Relaxed structures: P4/mmm BaNb7O9(001) on Fm-3m MgO(100)

1 cell of BaNb7O9(001) on 2 of MgO(100), with [010] along [001]; the film is strained by −0.1% and −0.1% in the plane and +0.2% along its normal. The learned potential PET-MAD placed the film on the substrate, for up to three pairs of terminations. DFT then relaxed up to 6 Å on each side of the interface, with the rest of the substrate held and the rest of the film rigid, and the same atoms of each slab alone.

The interface (BaMg18Nb7O27), relaxed in r2SCAN+rVV10:
53
Lattice="2.9591 2.9591 0 -2.9591 2.9591 0 0 0 43.2" pbc="T T F"
O 1.477 1.479 6.924
Mg -0.003 2.959 6.94
Mg 2.956 2.959 6.94
O 1.477 4.438 6.924
Mg 1.477 1.479 9.028
O -0.003 2.958 9.047
O 2.956 2.959 9.047
Mg 1.477 4.439 9.028
O 1.478 1.479 11.14
Mg -0.002 2.959 11.123
Mg 2.957 2.959 11.123
O 1.478 4.438 11.14
O 0 0 13.223
Mg -1.48 1.48 13.223
Mg 1.48 1.48 13.223
O 0 2.959 13.223
Mg 0 0 15.315
O -1.48 1.48 15.315
O 1.48 1.48 15.315
Mg 0 2.959 15.315
O 0 0 17.408
Mg -1.48 1.48 17.408
Mg 1.48 1.48 17.408
O 0 2.959 17.408
Mg 0 0 19.508
O -1.479 1.479 19.505
O 1.48 1.479 19.509
Mg 0 2.959 19.508
Mg -1.479 1.479 21.618
O -2.958 2.959 21.611
O 0 2.959 21.611
Mg -1.479 4.438 21.592
O -1.479 1.479 23.632
Mg -2.958 2.959 23.734
Mg 0.001 2.959 23.733
O -1.479 4.438 23.827
O -2.958 2.959 25.904
O 0.001 2.959 25.904
Nb -1.479 4.438 26.044
Nb -2.957 2.959 27.971
Nb 0.001 2.959 27.971
O -1.478 1.479 28.078
O 0.001 2.959 30.113
Nb -1.48 4.437 30.119
O 0.001 5.916 30.113
Nb 0.002 0.006 32.238
Nb 0 2.952 32.239
O 1.474 4.435 32.154
Nb 1.475 1.481 34.236
O -0.001 2.963 34.346
O 2.953 2.96 34.345
Ba -1.479 1.484 36.181
O 1.462 1.474 36.285

The strained slab of P4/mmm BaNb7O9(001) alone (BaNb7O9), relaxed in r2SCAN+rVV10:
17
Lattice="2.9591 2.9591 0 -2.9591 2.9591 0 0 0 24" pbc="T T F"
O -2.948 2.954 6.832
O 0.011 2.955 6.832
Nb -1.468 4.434 6.937
Nb -2.947 2.954 8.859
Nb 0.013 2.953 8.859
O -1.468 1.475 8.988
O -2.949 2.954 11.027
O 0.011 2.955 11.027
Nb -1.47 4.434 11.033
O 1.484 4.432 13.067
Nb 0.011 2.948 13.152
Nb -2.946 2.961 13.152
Nb -1.473 4.436 15.149
O -2.954 2.956 15.258
O 0.01 2.959 15.259
Ba -1.468 1.481 17.094
O -1.486 4.429 17.199

The interface (BaMg18Nb7O27), relaxed in r2SCAN+rVV10:
53
Lattice="2.9591 2.9591 0 -2.9591 2.9591 0 0 0 43.2" pbc="T T F"
O 1.477 1.479 6.706
Mg -0.003 2.959 6.722
Mg 2.956 2.959 6.722
O 1.477 4.438 6.706
Mg 1.477 1.479 8.81
O -0.003 2.958 8.829
O 2.956 2.959 8.829
Mg 1.477 4.439 8.81
O 1.478 1.479 10.922
Mg -0.002 2.959 10.904
Mg 2.957 2.959 10.904
O 1.478 4.438 10.922
O 0 0 13.004
Mg -1.48 1.48 13.004
Mg 1.48 1.48 13.004
O 0 2.959 13.004
Mg 0 0 15.097
O -1.48 1.48 15.097
O 1.48 1.48 15.097
Mg 0 2.959 15.097
O 0 0 17.189
Mg -1.48 1.48 17.189
Mg 1.48 1.48 17.189
O 0 2.959 17.189
Mg 0 0 19.274
O -1.479 1.48 19.29
O 1.479 1.479 19.29
Mg 0 2.959 19.299
O 0 0 21.366
Mg -1.48 1.48 21.401
Mg 1.48 1.48 21.401
O 0 2.959 21.394
Mg 0 0 23.304
O -1.48 1.48 23.606
O 1.48 1.479 23.606
Mg 0 2.958 23.911
O 0 2.958 26.068
Ba 0.003 5.914 26.23
O -1.478 4.435 28.072
O 1.482 4.435 28.072
Nb 0.002 2.957 28.151
Nb -1.477 4.434 30.171
Nb 1.481 4.435 30.171
O 0.002 5.915 30.209
O -1.478 1.478 32.292
Nb 0.003 2.956 32.26
O -1.479 4.436 32.293
O 0.003 5.915 34.312
Nb -1.47 4.43 34.481
Nb 1.478 4.435 34.482
Nb 0.005 2.963 36.384
O -1.482 1.482 36.514
O -1.473 4.439 36.512

The strained slab of P4/mmm BaNb7O9(001) alone (BaNb7O9), relaxed in r2SCAN+rVV10:
17
Lattice="2.9591 2.9591 0 -2.9591 2.9591 0 0 0 24" pbc="T T F"
O -0.002 2.948 6.776
Ba -2.95 2.959 6.899
Nb 0.004 2.954 8.839
O -1.474 4.434 8.753
O 1.484 4.433 8.753
Nb -1.474 1.475 10.861
O -2.954 2.954 10.897
Nb -1.475 4.433 10.86
Nb 0.006 2.954 12.947
O -1.476 1.477 12.979
O -1.477 4.434 12.98
O -2.954 2.954 14.999
Nb -1.467 4.429 15.168
Nb 1.481 4.434 15.169
Nb 0.008 2.962 17.071
O -1.479 1.48 17.201
O -1.47 4.437 17.199
